Relaxed structures from a DFT study of interstitial O in amorphous In-Ga-Zn oxide (In:Ga:Zn = 2:1:2)

They can include metastable forms and reference structures, such as a clean host or a free molecule. Learned potentials proposed many of the starting structures, and made any amorphous part.

A periodic cell (Ga14In28O92Zn28), relaxed in r2SCAN:
162
Lattice="12.7228 0 0 0 12.7228 0 0 0 12.7228" pbc="T T T"
Zn 5.939 5.687 0.001
O 4.906 9.009 0.185
Ga 4.642 10.915 0.228
Zn 8.872 0.868 0.267
Zn 0.93 6.735 0.312
In 8.16 3.729 0.395
Ga 1.866 12.521 0.375
O 5.293 0.848 0.483
O 12.519 2.533 0.521
O 7.745 9.126 0.547
O 3.366 3.657 0.57
In 8.556 7.008 0.585
Ga 1.626 2.78 0.708
Zn 1.318 9.618 0.737
O 2.912 11.048 0.788
O 7.96 12.006 0.902
O 12.441 8.127 1.115
Ga 11.351 12.264 1.075
O 6.266 4.162 1.179
O 9.353 5.154 1.221
O 10.528 10.557 1.275
O 0.4 11.92 1.377
O 2.279 1.206 1.479
In 4.932 2.643 1.519
O 6.55 6.802 1.508
Ga 8.667 10.464 1.454
O 2.497 6.828 1.559
O 7.868 1.988 1.724
Zn 3.059 5.051 1.946
O 10.435 0.817 2.029
In 5.977 8.779 2.034
O 5.389 10.955 1.995
In 6.462 0.139 2.113
Zn 11.6 2.48 2.175
O 1.432 3.972 2.267
O 9.641 7.638 2.384
Ga 11.484 7.865 2.647
O 1.751 9.482 2.716
Zn 3.572 10.556 2.842
Zn 1.018 0.262 2.902
Ga 2.596 7.855 3.079
In 9.848 5.418 3.186
O 5.113 1.576 3.307
O 4.345 4.888 3.345
O 8.685 10.268 3.297
O 10.456 3.424 3.439
In 6.234 5.804 3.397
O 11.767 6.226 3.397
O 4.247 8.658 3.381
In 8.987 1.814 3.505
O 0.163 1.838 3.701
O 6.822 8.002 3.824
Zn 10.589 10.835 3.755
Ga 1.208 3.351 3.944
O 11.689 9.145 3.949
O 12.247 11.848 3.94
O 7.504 0.273 3.953
Zn 8.702 8.321 3.977
Zn 0.691 10.286 4.142
O 8.05 5.285 4.211
O 2.306 0.022 4.4
O 2.966 11.418 4.495
Zn 3.617 1.501 4.583
O 2.075 6.995 4.647
Zn 0.164 6.17 4.93
Zn 6.286 1.541 5.019
O 2.61 3.05 5.114
Zn 3.449 5.343 5.052
O 5.902 10.576 5.133
In 7.839 11.266 5.065
O 10.141 1.429 5.219
O 0.234 4.281 5.222
In 12.043 0.685 5.304
Zn 11.145 3.387 5.379
O 5.233 6.286 5.427
In 5.495 8.47 5.38
O 7.725 2.685 5.468
O 9.511 7.711 5.579
O 9.818 10.741 5.62
Zn 8.278 4.505 5.997
In 11.193 8.873 6.02
O 4.812 0.798 6.065
O 0.735 9.955 6.081
In 4.324 11.342 6.272
O 12.587 7.318 6.46
In 1.886 8.242 6.456
O 10.114 4.455 6.569
O 3.822 9.087 6.603
Zn 8.84 1.651 6.692
O 12.362 2.229 6.906
O 2.678 5.248 6.889
O 8.041 12.52 6.853
In 1.361 3.535 7.017
Zn 8.327 7.345 6.985
O 11.837 12.344 7.043
O 6.683 8.47 7.201
In 5.553 5.394 7.267
O 7.597 5.62 7.57
In 0.971 11.487 7.588
In 9.945 11.469 7.624
O 2.927 12.108 7.607
O 5.197 3.456 7.808
O 10.691 9.536 7.901
In 4.212 1.524 7.983
O 5.414 11.034 8.166
O 9.885 1.913 8.306
Zn 12.624 6.674 8.285
Ga 6.906 12.114 8.296
O 0.013 4.746 8.398
Ga 11.715 1.155 8.458
O 2.393 2.436 8.516
In 10.683 3.905 8.469
O 1.747 7.534 8.496
Ga 2.874 6.042 8.559
O 4.583 6.665 8.567
In 4.911 8.766 8.604
O 6.216 0.983 8.907
Zn 7.691 9.163 8.864
O 8.987 7.656 9
O 8.231 11 9
O 0.612 0.416 9.084
Zn 6.432 3.045 9.206
O 0.411 10.334 9.172
O 10.717 12.416 9.391
O 8.169 3.676 9.468
Ga 10.467 8.723 9.496
Zn 3.831 11.454 9.461
In 8.26 5.756 9.77
O 3.395 9.64 9.768
O 11.957 7.643 9.899
O 3.793 0.592 9.985
O 11.845 2.61 9.966
O 2.446 5.046 9.989
O 10.313 5.272 9.991
Ga 2.006 1.241 10.07
O 6.394 8.528 10.097
Zn 8.901 2.017 10.151
In 1.449 8.937 10.206
In 0.629 4.085 10.353
In 12.398 11.74 10.596
Zn 9.253 11.777 10.621
O 10.171 10.008 10.81
O 5.483 2.879 10.939
O 8.009 0.503 11.035
In 5.795 0.733 11.133
Ga 11.273 6.311 11.114
In 3.788 4.016 11.206
O 1.918 2.714 11.354
O 5.53 11.318 11.43
O 1.459 12.685 11.386
Zn 6.5 9.49 11.668
Zn 11.372 2.024 11.795
O 0.019 5.502 11.836
O 7.69 5.675 11.784
O 4.385 5.938 11.784
O 0.216 10.123 11.885
O 11.043 0.016 12.037
O 9.478 2.526 12.036
O 10.187 7.441 12.047
O 1.933 8.135 12.038
Zn 3.72 7.59 12.325
In 11.179 9.225 12.479

A periodic cell (Ga14In28O92Zn28), relaxed in HSE06:
162
Lattice="12.7228 0 0 0 12.7228 0 0 0 12.7228" pbc="T T T"
O 4.892 9.007 0.198
Ga 4.638 10.918 0.247
Zn 8.858 0.863 0.262
Zn 0.907 6.748 0.311
In 8.183 3.717 0.409
Ga 1.848 12.509 0.374
O 5.314 0.822 0.481
O 12.522 2.559 0.528
O 3.368 3.629 0.591
In 8.559 7.013 0.58
O 7.731 9.12 0.566
Ga 1.625 2.772 0.729
Zn 1.298 9.624 0.741
O 2.906 11.049 0.788
O 7.962 12.002 0.924
O 6.27 4.108 1.065
O 12.424 8.139 1.122
Ga 11.341 12.25 1.059
O 9.342 5.161 1.216
O 10.513 10.548 1.243
O 0.386 11.91 1.378
O 2.256 1.188 1.474
In 4.958 2.614 1.474
O 6.558 6.784 1.528
Ga 8.663 10.456 1.462
O 2.475 6.816 1.565
O 7.885 1.987 1.736
O 10.444 0.8 2.03
Zn 3.076 5.041 1.955
In 5.969 8.762 2.025
O 5.393 10.948 2.001
In 6.468 0.128 2.119
Zn 11.599 2.459 2.182
O 1.451 3.959 2.287
O 9.631 7.635 2.381
Ga 11.466 7.871 2.648
O 1.746 9.475 2.726
Zn 3.572 10.538 2.843
Zn 1.01 0.253 2.907
Ga 2.596 7.852 3.073
In 9.841 5.413 3.17
O 5.124 1.596 3.286
O 8.694 10.28 3.305
O 10.441 3.426 3.429
O 4.359 4.973 3.363
In 6.239 5.866 3.448
O 11.738 6.239 3.412
O 4.248 8.645 3.366
In 8.993 1.805 3.506
O 0.158 1.833 3.712
O 6.808 8.027 3.83
Zn 10.589 10.843 3.784
O 7.504 0.273 3.95
Ga 1.214 3.335 3.955
Zn 8.698 8.328 3.973
O 11.669 9.142 3.961
O 12.253 11.849 3.963
O 8.055 5.304 4.206
Zn 0.675 10.27 4.151
O 2.343 12.721 4.372
O 3.001 11.436 4.484
Zn 3.629 1.494 4.576
O 2.074 7.018 4.654
Zn 0.166 6.169 4.927
Zn 6.29 1.554 5.009
O 2.596 3.015 5.125
Zn 3.463 5.413 5.069
In 7.84 11.282 5.069
O 10.152 1.43 5.208
O 0.243 4.28 5.219
O 5.918 10.583 5.16
In 12.043 0.689 5.312
Zn 11.151 3.393 5.361
In 5.501 8.492 5.397
O 7.741 2.684 5.461
O 5.258 6.311 5.468
O 9.488 7.728 5.59
O 9.801 10.745 5.633
Zn 8.294 4.505 5.989
In 11.175 8.851 6.022
O 4.816 0.807 6.072
O 0.751 9.953 6.087
In 4.325 11.351 6.268
O 12.586 7.328 6.454
In 1.886 8.252 6.46
O 10.127 4.439 6.574
O 3.824 9.081 6.598
Zn 8.86 1.655 6.692
O 12.369 2.229 6.911
O 2.676 5.242 6.887
O 8.051 12.53 6.854
In 1.378 3.521 7.006
Zn 8.314 7.351 7.004
O 11.842 12.348 7.041
O 6.67 8.471 7.213
In 5.569 5.403 7.293
O 7.605 5.612 7.574
In 0.959 11.477 7.59
In 9.953 11.463 7.624
O 2.908 12.08 7.582
O 5.204 3.467 7.798
O 10.702 9.538 7.892
In 4.226 1.54 7.983
O 5.417 11.042 8.147
O 9.899 1.935 8.319
Zn 12.634 6.674 8.276
Ga 6.906 12.119 8.283
In 10.744 3.899 8.449
O 0.044 4.743 8.398
Ga 11.722 1.154 8.461
O 2.4 2.418 8.493
O 1.754 7.531 8.489
Ga 2.871 6.032 8.554
O 4.575 6.662 8.567
In 4.902 8.759 8.599
O 6.212 0.975 8.912
Zn 7.677 9.17 8.877
O 8.977 7.661 9.005
O 8.233 11.007 8.98
O 0.613 0.414 9.086
Zn 6.393 3.047 9.237
O 0.426 10.341 9.186
Zn 3.813 11.45 9.407
O 10.728 12.408 9.38
O 8.117 3.681 9.522
Ga 10.462 8.724 9.484
O 3.39 9.636 9.744
In 8.283 5.744 9.763
O 11.94 7.638 9.88
O 3.786 0.579 9.96
O 11.868 2.619 9.969
O 2.461 5.03 9.981
O 10.325 5.264 9.955
Ga 2.012 1.242 10.063
O 6.367 8.553 10.093
Zn 8.897 2.036 10.16
In 1.463 8.941 10.199
In 0.644 4.088 10.355
In 12.409 11.747 10.595
Zn 9.256 11.781 10.6
O 10.15 9.99 10.803
O 5.414 2.839 10.933
O 8.006 0.506 11.039
In 5.786 0.713 11.124
Ga 11.268 6.309 11.09
In 3.772 4.017 11.235
O 1.921 2.717 11.349
O 1.455 12.694 11.386
O 5.526 11.317 11.455
Zn 6.472 9.49 11.675
Zn 11.383 2.031 11.801
O 0.017 5.51 11.809
O 7.707 5.735 11.764
O 4.363 5.922 11.835
O 0.2 10.127 11.88
O 11.056 0.019 12.028
O 9.483 2.527 12.046
O 1.918 8.14 12.028
O 10.207 7.429 12.058
Zn 3.697 7.581 12.353
In 11.174 9.223 12.461
Zn 5.968 5.694 12.701

A periodic cell (Ga14In28O92Zn28, charge -1, net moment 1 μB), relaxed in r2SCAN:
162
Lattice="12.7228 0 0 0 12.7228 0 0 0 12.7228" pbc="T T T"
O 4.912 8.996 0.183
Ga 4.622 10.89 0.241
Zn 8.882 0.866 0.3
Zn 0.916 6.734 0.313
In 8.173 3.716 0.409
Ga 1.872 12.539 0.403
O 5.294 0.918 0.503
O 12.515 2.579 0.499
O 3.372 3.652 0.568
In 8.562 7.019 0.576
O 7.75 9.135 0.552
Ga 1.622 2.802 0.716
Zn 1.322 9.619 0.753
O 2.9 11.053 0.781
O 7.94 12.007 0.912
O 6.274 4.149 1.103
O 12.426 8.114 1.105
Ga 11.368 12.27 1.089
O 9.35 5.166 1.216
O 10.531 10.567 1.254
O 0.413 11.973 1.423
O 2.278 1.233 1.505
O 2.516 6.835 1.531
O 6.561 6.798 1.501
Ga 8.676 10.477 1.46
In 4.923 2.694 1.614
O 7.856 1.992 1.755
Zn 3.084 5.071 1.923
O 10.4 0.836 1.975
In 5.99 8.775 2.032
O 5.371 10.946 2.008
In 6.436 0.15 2.11
Zn 11.54 2.526 2.126
O 1.435 4.033 2.242
O 9.65 7.648 2.384
Ga 11.5 7.89 2.663
O 1.745 9.447 2.696
Zn 1.04 0.34 2.946
Zn 3.601 10.546 2.93
Ga 2.59 7.846 3.073
In 9.834 5.449 3.188
O 4.421 4.789 3.261
O 8.709 10.275 3.3
O 5.04 1.548 3.354
O 10.39 3.446 3.413
In 6.243 5.819 3.396
O 11.768 6.229 3.382
O 4.271 8.586 3.369
In 8.988 1.789 3.53
O 0.059 1.961 3.62
O 6.848 8.004 3.828
Zn 10.624 10.834 3.798
Ga 1.176 3.402 3.914
O 7.481 0.259 3.951
Zn 8.729 8.341 3.99
O 11.734 9.159 3.956
O 12.241 11.858 3.95
O 8.044 5.288 4.225
Zn 0.86 10.423 4.208
Zn 3.503 1.473 4.626
O 2.084 6.944 4.624
O 2.863 11.174 4.559
O 1.871 0.435 4.72
Zn 0.159 6.169 4.914
Zn 6.25 1.526 5.026
Zn 3.45 5.219 5.009
O 2.644 3.22 5.051
O 5.886 10.558 5.127
In 7.822 11.25 5.06
O 10.225 1.419 5.209
O 0.205 4.285 5.232
In 12.204 0.719 5.31
Zn 11.129 3.363 5.335
O 7.741 2.639 5.442
O 5.198 6.249 5.387
In 5.482 8.452 5.366
O 9.556 7.699 5.573
O 9.794 10.713 5.632
Zn 8.267 4.465 5.994
In 11.246 8.879 6.019
O 4.767 0.782 6.059
O 0.693 9.905 6.133
In 4.233 11.315 6.202
In 1.893 8.198 6.442
O 12.602 7.284 6.466
O 10.106 4.423 6.555
O 3.826 9.017 6.626
Zn 8.892 1.624 6.662
O 8.039 12.52 6.835
O 12.393 2.246 6.938
O 2.7 5.268 6.92
In 1.373 3.566 7.019
Zn 8.346 7.32 6.955
O 11.844 12.358 7.038
In 5.528 5.389 7.245
O 6.692 8.437 7.177
O 7.583 5.604 7.545
In 0.963 11.473 7.588
In 9.956 11.469 7.611
O 2.922 12.07 7.643
O 5.226 3.421 7.726
O 10.709 9.536 7.899
In 4.212 1.498 7.985
O 5.401 11.013 8.119
O 9.895 1.902 8.303
Zn 12.637 6.679 8.3
Ga 6.889 12.094 8.26
In 10.712 3.891 8.447
O 0.026 4.751 8.409
Ga 11.727 1.144 8.453
O 2.406 2.436 8.511
O 1.756 7.538 8.514
Ga 2.888 6.052 8.592
O 4.61 6.647 8.595
In 4.919 8.762 8.596
Zn 7.699 9.153 8.826
O 6.212 0.957 8.901
O 8.992 7.645 8.974
O 8.227 10.996 8.974
O 0.619 0.412 9.098
Zn 6.437 3.022 9.152
O 0.419 10.341 9.198
Zn 3.831 11.443 9.429
O 10.721 12.404 9.392
O 8.164 3.662 9.459
Ga 10.463 8.722 9.488
In 8.261 5.743 9.744
O 3.421 9.631 9.794
O 11.951 7.644 9.899
O 3.795 0.578 9.993
O 11.85 2.609 9.964
O 2.449 5.047 10.011
O 10.316 5.262 9.968
Ga 2.014 1.239 10.078
O 6.41 8.553 10.085
Zn 8.902 2.012 10.152
In 1.469 8.945 10.212
In 0.632 4.08 10.363
Zn 9.242 11.772 10.603
In 12.409 11.75 10.612
O 10.155 10.001 10.807
O 5.473 2.873 10.871
O 8.014 0.501 11.044
Ga 11.263 6.306 11.1
In 5.792 0.742 11.15
In 3.8 4.009 11.219
O 1.926 2.714 11.354
O 1.457 12.709 11.413
O 5.543 11.329 11.471
Zn 6.504 9.506 11.663
Zn 11.378 2.013 11.786
O 0.008 5.503 11.83
O 7.705 5.702 11.759
O 4.383 5.941 11.789
O 0.218 10.139 11.911
O 11.069 0.018 12.043
O 9.483 2.522 12.04
O 10.185 7.443 12.031
O 1.923 8.131 12.037
Zn 3.703 7.577 12.365
In 11.181 9.225 12.472
Zn 5.962 5.698 12.69

A periodic cell (Ga14In28O92Zn28, charge -1, net moment 1 μB), relaxed in HSE06:
162
Lattice="12.7228 0 0 0 12.7228 0 0 0 12.7228" pbc="T T T"
O 4.898 8.991 0.2
Zn 8.873 0.858 0.298
Zn 0.894 6.748 0.311
Ga 4.613 10.887 0.262
In 8.196 3.694 0.438
Ga 1.849 12.525 0.398
O 5.319 0.895 0.501
O 12.518 2.597 0.508
O 3.373 3.618 0.586
In 8.564 7.026 0.569
O 7.733 9.13 0.574
Ga 1.621 2.791 0.732
Zn 1.304 9.624 0.763
O 2.888 11.052 0.771
O 7.943 12.003 0.935
O 6.271 4.09 0.973
O 12.414 8.128 1.114
Ga 11.354 12.255 1.07
O 9.333 5.172 1.207
O 10.514 10.558 1.223
O 0.393 11.963 1.419
O 2.254 1.213 1.498
O 2.5 6.825 1.538
O 6.569 6.777 1.521
Ga 8.671 10.467 1.471
In 4.953 2.668 1.569
O 7.871 1.994 1.773
Zn 3.102 5.059 1.922
O 10.407 0.819 1.977
In 5.983 8.754 2.025
O 5.369 10.94 2.017
In 6.44 0.135 2.115
Zn 11.542 2.502 2.136
O 1.451 4.021 2.255
O 9.641 7.64 2.383
Ga 11.485 7.896 2.665
O 1.751 9.442 2.709
Zn 1.023 0.339 2.94
Zn 3.606 10.529 2.945
Ga 2.593 7.84 3.073
In 9.83 5.444 3.166
O 5.058 1.571 3.332
O 4.441 4.857 3.27
O 8.719 10.284 3.309
O 10.378 3.447 3.402
In 6.246 5.874 3.446
O 11.742 6.24 3.395
O 4.276 8.571 3.363
In 8.99 1.786 3.537
O 0.061 1.96 3.642
O 6.836 8.024 3.836
Zn 10.633 10.838 3.831
O 7.481 0.258 3.947
Ga 1.184 3.395 3.921
Zn 8.728 8.345 3.987
O 11.715 9.154 3.968
O 12.257 11.86 3.973
O 8.052 5.304 4.216
Zn 0.882 10.43 4.228
Zn 3.526 1.487 4.619
O 2.083 6.956 4.63
O 2.874 11.207 4.556
O 1.899 0.432 4.698
Zn 0.165 6.167 4.908
Zn 6.258 1.534 5.019
O 2.65 3.221 5.05
Zn 3.464 5.232 5.022
In 7.821 11.263 5.061
O 10.234 1.423 5.199
O 0.216 4.283 5.232
O 5.896 10.567 5.15
In 12.198 0.72 5.317
Zn 11.137 3.37 5.318
O 7.758 2.639 5.433
O 5.215 6.263 5.423
In 5.483 8.47 5.379
O 9.54 7.722 5.586
O 9.776 10.726 5.642
Zn 8.285 4.469 5.982
In 11.242 8.859 6.019
O 4.769 0.798 6.067
O 0.705 9.893 6.142
In 4.228 11.328 6.193
In 1.895 8.195 6.445
O 12.604 7.286 6.462
O 10.117 4.399 6.563
O 3.823 9.008 6.62
Zn 8.911 1.628 6.664
O 8.042 12.532 6.831
O 12.406 2.24 6.938
O 2.692 5.26 6.923
In 1.382 3.559 7.017
Zn 8.337 7.332 6.971
O 11.851 12.358 7.036
O 6.677 8.437 7.184
In 5.549 5.403 7.269
O 7.594 5.6 7.548
In 0.949 11.457 7.594
In 9.963 11.463 7.608
O 2.899 12.042 7.616
O 5.236 3.438 7.722
O 10.721 9.538 7.886
In 4.229 1.519 7.989
O 5.4 11.024 8.096
Ga 6.886 12.099 8.243
O 9.91 1.92 8.316
Zn 12.646 6.675 8.293
In 10.759 3.885 8.436
O 0.049 4.745 8.414
Ga 11.734 1.141 8.455
O 2.412 2.418 8.485
O 1.762 7.532 8.511
Ga 2.887 6.04 8.589
O 4.602 6.647 8.594
In 4.908 8.758 8.586
Zn 7.684 9.161 8.837
O 6.208 0.951 8.904
O 8.984 7.655 8.978
O 8.228 11.004 8.951
O 0.618 0.408 9.099
Zn 6.408 3.027 9.179
O 0.432 10.343 9.215
Zn 3.815 11.441 9.377
O 10.73 12.396 9.378
O 8.123 3.671 9.508
Ga 10.461 8.725 9.473
In 8.283 5.738 9.735
O 3.417 9.629 9.768
O 10.325 5.259 9.937
O 11.933 7.638 9.88
O 3.786 0.565 9.969
O 11.87 2.618 9.969
O 2.465 5.028 10.004
Ga 2.018 1.239 10.069
O 6.379 8.585 10.077
Zn 8.897 2.031 10.165
In 1.487 8.947 10.205
In 0.645 4.084 10.368
Zn 9.245 11.776 10.581
In 12.417 11.755 10.61
O 10.138 9.984 10.798
O 5.405 2.832 10.857
O 8.01 0.503 11.047
In 5.783 0.723 11.143
Ga 11.258 6.306 11.08
In 3.787 4.008 11.246
O 1.927 2.716 11.348
O 1.444 0 11.412
O 5.537 11.331 11.501
O 7.713 5.788 11.728
Zn 6.472 9.507 11.669
Zn 11.388 2.018 11.793
O 0.005 5.511 11.807
O 4.357 5.92 11.845
O 0.202 10.146 11.911
O 11.073 0.02 12.032
O 10.208 7.434 12.048
O 1.909 8.134 12.027
O 9.486 2.52 12.054
Zn 3.678 7.565 12.402
In 11.178 9.225 12.455
Zn 5.991 5.708 12.663

A periodic cell (Ga14In28O91Zn28), relaxed in r2SCAN:
161
Lattice="12.7228 0 0 0 12.7228 0 0 0 12.7228" pbc="T T T"
Zn 5.907 5.658 0.024
O 4.907 9.055 0.174
Ga 4.665 10.986 0.248
Zn 8.928 0.864 0.263
Zn 0.944 6.768 0.299
O 5.283 0.786 0.438
In 8.112 3.711 0.39
Ga 1.896 12.59 0.385
O 12.536 2.56 0.524
O 3.336 3.76 0.54
O 7.746 9.124 0.546
In 8.543 6.997 0.584
Ga 1.632 2.822 0.702
Zn 1.348 9.678 0.717
O 2.914 11.084 0.721
O 7.965 12.008 0.865
O 6.185 4.085 1.142
O 12.449 8.141 1.121
Ga 11.396 12.276 1.103
O 9.297 5.134 1.238
O 10.541 10.57 1.286
O 2.406 1.282 1.437
Ga 8.672 10.475 1.443
O 0.45 11.991 1.409
In 4.793 2.566 1.457
O 6.517 6.798 1.51
O 2.485 6.86 1.576
O 7.896 1.979 1.712
O 10.444 0.819 2.035
Zn 3.04 5.083 1.984
In 5.947 8.802 2.028
O 5.406 10.99 1.996
In 6.495 0.177 2.099
Zn 11.666 2.432 2.205
O 1.478 3.929 2.329
O 9.646 7.629 2.374
Ga 11.489 7.855 2.646
O 1.755 9.553 2.709
Zn 3.561 10.731 2.92
Zn 1.21 0.115 3.028
Ga 2.603 7.937 3.055
In 9.861 5.4 3.18
O 5.106 1.559 3.262
O 8.668 10.279 3.288
O 4.307 4.978 3.401
In 6.233 5.825 3.409
O 11.769 6.223 3.413
O 4.234 8.761 3.395
In 9.009 1.832 3.496
O 10.515 3.418 3.452
O 0.228 1.719 3.666
O 6.811 8.03 3.804
Zn 10.57 10.828 3.754
O 7.522 0.303 3.943
Ga 1.309 3.205 3.971
Zn 8.695 8.325 3.953
O 11.672 9.135 3.955
O 12.227 11.834 3.95
O 2.76 12.109 4.009
Zn 0.66 10.28 4.125
O 8.054 5.29 4.199
Zn 3.579 1.114 4.51
O 2.078 7.08 4.64
Zn 0.206 6.133 4.918
Zn 6.263 1.614 4.96
Zn 3.461 5.567 5.051
O 5.865 10.623 5.112
In 7.824 11.302 5.054
O 10.118 1.431 5.224
O 2.544 2.612 5.189
O 0.339 4.24 5.19
In 12.005 0.683 5.289
Zn 11.201 3.411 5.38
O 5.277 6.352 5.444
In 5.499 8.518 5.363
O 7.719 2.715 5.468
O 9.465 7.701 5.571
O 9.792 10.725 5.62
O 4.9 0.748 6.035
Zn 8.304 4.524 5.989
In 11.144 8.845 6.01
O 0.776 10.015 6.058
In 4.331 11.347 6.311
O 12.579 7.324 6.428
In 1.861 8.296 6.449
O 10.146 4.483 6.547
O 3.812 9.139 6.58
Zn 8.817 1.666 6.691
O 2.7 5.198 6.825
O 12.33 2.243 6.901
O 8.047 12.521 6.857
In 1.403 3.451 6.986
Zn 8.287 7.357 6.989
O 11.818 12.357 7.043
In 5.553 5.346 7.238
O 6.678 8.53 7.193
O 2.845 12.298 7.326
O 7.589 5.622 7.562
In 0.976 11.525 7.592
In 9.941 11.465 7.622
O 5.17 3.418 7.761
In 4.164 1.465 7.912
O 10.697 9.532 7.898
O 5.383 11.056 8.198
O 9.874 1.933 8.306
Zn 12.619 6.669 8.254
Ga 6.9 12.123 8.287
In 10.722 3.911 8.441
O 0.04 4.744 8.368
Ga 11.699 1.156 8.457
O 2.409 2.451 8.547
Ga 2.861 6.028 8.491
O 4.569 6.657 8.492
O 1.745 7.532 8.454
In 4.902 8.748 8.572
O 6.2 0.984 8.896
Zn 7.685 9.174 8.88
O 8.969 7.66 9.006
O 8.221 11.008 9
O 0.608 0.43 9.077
Zn 6.396 3.033 9.168
O 0.424 10.358 9.168
O 10.713 12.418 9.398
O 8.12 3.678 9.475
Ga 10.458 8.72 9.496
O 3.384 9.606 9.741
In 8.255 5.744 9.774
Zn 4.031 11.374 9.758
O 3.775 0.543 9.944
O 11.96 7.645 9.88
O 11.848 2.62 9.963
O 2.444 5.083 9.955
O 10.316 5.273 9.968
Ga 2.014 1.243 10.069
Zn 8.903 2.044 10.149
O 6.365 8.541 10.087
In 1.426 8.929 10.187
In 0.645 4.09 10.328
Zn 9.245 11.78 10.619
In 12.399 11.76 10.606
O 10.157 10.002 10.814
O 5.454 2.889 10.918
O 8.012 0.517 11.023
In 5.819 0.769 11.104
Ga 11.279 6.308 11.1
In 3.784 4.063 11.174
O 1.936 2.737 11.338
O 1.428 0.014 11.404
O 5.473 11.325 11.365
O 4.423 5.989 11.713
Zn 6.494 9.456 11.68
Zn 11.38 2.049 11.803
O 0.039 5.519 11.817
O 7.672 5.676 11.79
O 0.202 10.136 11.885
O 9.479 2.544 12.029
O 1.945 8.161 12.025
O 11.05 0.033 12.065
O 10.194 7.428 12.051
Zn 3.749 7.637 12.242
In 11.174 9.225 12.488

A periodic cell (Ga14In28O92Zn28, charge -1, net moment 1 μB), relaxed in HSE06:
162
Lattice="12.7228 0 0 0 12.7228 0 0 0 12.7228" pbc="T T T"
Zn 5.934 5.674 0.017
Zn 8.858 0.857 0.225
O 4.873 9.04 0.196
Zn 0.941 6.78 0.303
Ga 4.653 10.988 0.267
Ga 1.869 12.593 0.328
In 8.166 3.72 0.357
O 5.256 0.724 0.493
O 12.571 2.597 0.475
O 3.365 3.739 0.474
O 7.723 9.133 0.546
In 8.531 7.027 0.569
Ga 1.677 2.837 0.661
Zn 1.372 9.692 0.687
O 2.898 11.108 0.681
O 7.951 12.03 0.942
O 6.284 4.104 1.087
O 12.435 8.142 1.122
Ga 11.378 12.258 1.069
O 9.335 5.163 1.17
O 10.508 10.572 1.237
In 4.907 2.611 1.336
O 2.342 1.268 1.405
Ga 8.648 10.471 1.445
O 0.43 12.006 1.374
O 6.53 6.807 1.53
O 2.513 6.865 1.559
O 7.907 1.989 1.683
Zn 3.098 5.081 1.948
O 10.479 0.818 2.023
In 5.915 8.796 2.032
O 5.374 10.977 2.026
In 6.45 0.167 2.15
Zn 11.691 2.429 2.155
O 1.476 3.979 2.257
O 9.614 7.642 2.36
Ga 11.452 7.854 2.628
O 1.767 9.588 2.682
Zn 3.543 10.733 2.949
Zn 1.22 0.138 2.973
In 9.853 5.381 3.117
Ga 2.582 7.94 3.056
O 5.115 1.628 3.221
O 4.442 4.864 3.274
O 8.649 10.31 3.289
In 9.032 1.778 3.421
O 10.503 3.403 3.394
O 11.722 6.227 3.396
O 4.213 8.751 3.395
In 6.246 5.89 3.476
O 0.254 1.739 3.668
O 6.788 8.077 3.814
Zn 10.535 10.84 3.794
Ga 1.26 3.28 3.896
O 11.61 9.136 3.938
O 12.213 11.84 3.938
O 7.482 0.368 3.975
Zn 8.678 8.344 3.951
O 2.764 12.173 4.01
Zn 0.607 10.242 4.087
O 8.095 5.326 4.178
Zn 3.589 1.183 4.448
O 1.898 7.217 4.586
Zn 0.224 6.163 4.87
Zn 6.15 1.823 4.976
O 2.658 2.842 5.007
Zn 3.841 4.624 5.104
O 5.833 10.629 5.108
In 7.766 11.342 5.051
In 11.977 0.694 5.248
O 10.096 1.46 5.183
O 0.297 4.248 5.155
Zn 11.162 3.426 5.344
O 5.325 6.314 5.448
In 5.438 8.472 5.375
O 7.71 2.782 5.532
O 9.432 7.745 5.588
O 9.717 10.76 5.618
Zn 8.318 4.603 5.986
In 11.15 8.812 6.006
O 0.686 9.946 6.027
O 4.773 0.802 6.112
O 5.332 3.519 6.063
In 4.336 11.39 6.305
O 12.532 7.289 6.435
In 1.868 8.271 6.401
O 10.145 4.456 6.57
O 3.795 9.149 6.563
Zn 8.811 1.679 6.678
O 12.339 2.217 6.842
O 2.754 5.079 6.811
O 8.028 12.561 6.857
In 1.33 3.498 6.972
Zn 8.233 7.41 6.995
O 11.778 12.361 6.993
O 6.654 8.585 7.19
In 5.568 5.3 7.315
O 2.803 11.94 7.512
O 7.596 5.65 7.609
In 0.855 11.426 7.555
In 9.906 11.475 7.598
O 10.708 9.566 7.863
In 4.349 1.781 7.981
Zn 12.621 6.657 8.246
O 5.412 11.122 8.163
O 9.898 1.93 8.287
Ga 6.895 12.2 8.298
Ga 11.704 1.149 8.418
O 2.381 2.365 8.377
O 0.03 4.723 8.364
Ga 2.882 5.984 8.438
O 4.54 6.716 8.414
O 1.752 7.501 8.398
In 10.706 3.911 8.463
In 4.882 8.774 8.566
O 4.898 3.782 8.709
O 6.268 1.106 8.91
Zn 7.653 9.217 8.883
O 0.591 0.403 9.031
O 8.973 7.721 9
O 8.212 11.05 8.981
O 0.387 10.32 9.191
Zn 3.741 11.485 9.328
O 10.722 12.411 9.365
O 8.217 3.706 9.514
Ga 10.484 8.753 9.46
Zn 6.465 3.123 9.581
O 3.373 9.656 9.706
In 8.293 5.802 9.755
O 3.812 0.619 9.877
O 11.859 2.634 9.944
O 2.418 5.12 9.946
O 10.342 5.329 9.93
O 11.962 7.658 9.863
Ga 2.019 1.25 9.972
Zn 8.943 2.001 10.128
O 6.342 8.554 10.072
In 1.464 8.905 10.141
In 0.648 4.113 10.337
Zn 9.265 11.768 10.592
In 12.412 11.76 10.588
O 10.171 10.001 10.796
O 8.016 0.494 11.02
In 3.855 4.05 11.021
In 5.786 0.67 11.141
Ga 11.283 6.343 11.093
O 1.974 2.738 11.231
O 1.448 0.022 11.336
O 5.517 2.785 11.265
O 5.55 11.306 11.45
O 7.689 5.74 11.746
O 4.439 5.956 11.701
Zn 6.44 9.477 11.668
Zn 11.4 2.038 11.784
O 0.026 5.534 11.806
O 0.198 10.156 11.89
O 11.068 0.032 12.034
O 9.494 2.524 12.014
O 1.939 8.154 11.988
O 10.205 7.449 12.058
Zn 3.733 7.589 12.271
In 11.186 9.236 12.471
